Relaxed point defects in CoNi7La16O32 (P2/m)

Each is one defect in a periodic cell, named by the atoms that it adds and removes. Nearby atoms may have rearranged, and its site needn't be the most stable one. Unless it was free, the lattice is the bulk crystal's, which may come from another functional.

One interstitial O atom (CoLa16Ni7O33, net moment 3 μB), relaxed in r2SCAN+U with the lattice free:
57
Lattice="7.8107 -0.0013 0.0002 -7.8093 -7.8587 0.0013 -15.6154 0.005 -12.5263" pbc="T T T"
Ni -19.498 -3.936 -12.514
O -13.722 -0.006 -12.496
O -9.692 0.001 -12.447
O -15.613 -5.895 -12.309
O -11.7 -1.962 -12.306
O -17.564 -3.93 -12.239
La -17.659 -5.889 -10.809
La -13.595 -5.855 -10.82
La -13.703 -2.012 -10.826
La -9.677 -1.977 -10.806
O -19.547 -7.589 -10.315
O -11.817 -4.2 -10.305
O -15.504 -3.645 -10.307
O -7.776 -0.279 -10.324
O -9.479 -5.866 -8.511
O -13.919 -5.786 -8.473
O -5.563 -2.061 -8.496
O -10.019 -1.99 -8.48
La -15.618 -7.793 -8.009
La -7.78 -3.98 -7.982
La -11.739 -3.862 -7.978
La -3.896 -0.1 -8.007
O -13.667 -7.848 -6.561
O -11.636 -5.905 -6.496
O -7.814 -1.966 -6.507
O -9.75 -7.773 -6.359
Ni -13.674 -5.921 -6.293
Ni -9.772 -5.892 -6.274
O -9.774 -4.019 -6.303
Ni -5.849 -1.943 -6.284
O -5.853 -3.95 -6.175
Ni -1.934 -1.971 -6.242
O -7.906 -5.856 -6.074
O -3.877 -2.002 -6.062
La -7.768 -7.845 -4.516
La -3.946 -4.051 -4.491
La -7.753 -3.786 -4.478
La -3.96 -0.028 -4.523
O -5.705 -6.344 -4.182
O -10.087 -5.954 -4.092
O -1.643 -1.916 -4.105
O -6.052 -1.513 -4.149
O -5.852 -3.928 -3.151
O 3.954 -0.324 -2.181
O -7.855 -7.546 -2.143
O -0.453 -4.115 -2.135
O -3.461 -3.759 -2.13
La -5.967 -5.809 -1.813
La -1.993 -5.83 -1.758
La -1.943 -2.031 -1.755
La 2.101 -2.038 -1.802
O -3.95 -5.923 -0.203
O 0.037 -1.949 -0.221
Co -7.793 -7.844 -0.055
O 1.951 -3.935 -0.118
Ni -0.021 -3.927 0
Ni 3.901 -0.02 -0.018
